Relaxed crystal structures

YPd4 (Imma), relaxed in r2SCAN:
{"group": "Imma", "cell": {"a": 4.348, "b": 5.685, "c": 13.772}, "sites": [["Y", "4e", 0, 0.25, 0.3934], ["Pd", "4a", 0, 0, 0], ["Pd", "4e", 0, 0.25, 0.6082], ["Pd", "8h", 0, 0.0119, 0.8043]]}

RhO2 (P42/mnm), no spin, relaxed in r2SCAN:
{"group": "P4_2/mnm", "cell": {"a": 4.486, "c": 3.087}, "sites": [["Rh", "2a", 0, 0, 0], ["O", "4f", 0.3067, 0.3067, 0]]}
